Relaxed structures: Fm-3m SrF2(111) on R-3m BaSiF6(11-20)

6 cells of SrF2(111) on 3 of BaSiF6(11-20), with [1-21] along [0001]; the film is strained by +0.8% and −1.9% in the plane and +0.6% along its normal. The learned potential PET-MAD placed the film on the substrate, for up to three pairs of terminations. DFT then relaxed up to 6 Å on each side of the interface, with the rest of the substrate held and the rest of the film rigid, and the same atoms of each slab alone.

The strained slab of Fm-3m SrF2(111) alone (72 F and 36 Sr atoms), relaxed in r2SCAN+rVV10:
108
Lattice="3.3983 6.0493 0 -10.7686 6.0493 0 0 0 32" pbc="T T F"
F -0.904 3.067 6.802
F -4.494 5.083 6.802
F 2.59 5.083 6.802
F -8.083 7.1 6.802
F -1 7.1 6.802
F -4.589 9.116 6.802
Sr 0.327 1.056 7.635
Sr -3.263 3.072 7.635
Sr -6.852 5.089 7.635
Sr 0.231 5.089 7.635
Sr -3.358 7.105 7.635
Sr -6.948 9.122 7.635
F 1.466 3.083 8.488
F -2.123 5.099 8.488
F -5.713 7.115 8.488
F 1.371 7.116 8.488
F -2.219 9.132 8.488
F -5.808 11.148 8.488
F 0.316 1.039 10.118
F -3.273 3.055 10.118
F -6.863 5.072 10.118
F 0.22 5.072 10.118
F -3.369 7.088 10.118
F -6.959 9.105 10.118
Sr 1.455 3.067 10.972
Sr -2.134 5.084 10.972
Sr -5.724 7.1 10.972
Sr 1.36 7.1 10.972
Sr -2.23 9.117 10.972
Sr -5.819 11.133 10.972
F -0.899 3.079 11.821
F -4.489 5.095 11.821
F 2.595 5.095 11.821
F -8.078 7.112 11.821
F -0.995 7.112 11.821
F -4.584 9.128 11.821
F 1.449 3.058 13.483
F -2.14 5.074 13.483
F -5.73 7.091 13.483
F 1.354 7.091 13.483
F -2.236 9.107 13.483
F -5.826 11.123 13.483
Sr -0.905 3.068 14.329
Sr -4.495 5.085 14.329
Sr 2.589 5.085 14.329
Sr -8.084 7.101 14.329
Sr -1.001 7.101 14.329
Sr -4.59 9.118 14.329
F 0.329 1.062 15.174
F -3.26 3.079 15.174
F -6.85 5.095 15.174
F 0.234 5.095 15.174
F -3.356 7.112 15.174
F -6.946 9.128 15.174
F -0.912 3.058 16.836
F -4.502 5.074 16.836
F 2.582 5.074 16.836
F -8.091 7.091 16.836
F -1.008 7.091 16.836
F -4.597 9.107 16.836
Sr 0.323 1.052 17.682
Sr -3.267 3.068 17.682
Sr -6.856 5.085 17.682
Sr 0.228 5.085 17.682
Sr -3.362 7.101 17.682
Sr -6.952 9.118 17.682
F 1.462 3.079 18.526
F -2.127 5.095 18.526
F -5.717 7.112 18.526
F 1.366 7.112 18.526
F -2.223 9.128 18.526
F -5.813 11.145 18.526
F 0.316 1.041 20.189
F -3.273 3.058 20.189
F -6.863 5.074 20.189
F 0.221 5.074 20.189
F -3.369 7.091 20.189
F -6.958 9.107 20.189
Sr 1.455 3.069 21.036
Sr -2.135 5.086 21.036
Sr -5.725 7.102 21.036
Sr 1.359 7.102 21.036
Sr -2.231 9.119 21.036
Sr -5.82 11.135 21.036
F -0.898 3.08 21.886
F -4.487 5.097 21.886
F 2.596 5.097 21.886
F -8.077 7.113 21.886
F -0.993 7.113 21.886
F -4.583 9.13 21.886
F 1.449 3.052 23.518
F -2.141 5.068 23.518
F -5.73 7.085 23.518
F 1.353 7.085 23.518
F -2.236 9.101 23.518
F -5.826 11.118 23.518
Sr -0.906 3.063 24.369
Sr -4.496 5.079 24.369
Sr 2.588 5.079 24.369
Sr -8.085 7.096 24.369
Sr -1.002 7.096 24.369
Sr -4.591 9.112 24.369
F 0.326 1.053 25.198
F -3.263 3.069 25.198
F -6.853 5.086 25.198
F 0.231 5.086 25.198
F -3.359 7.102 25.198
F -6.948 9.119 25.198
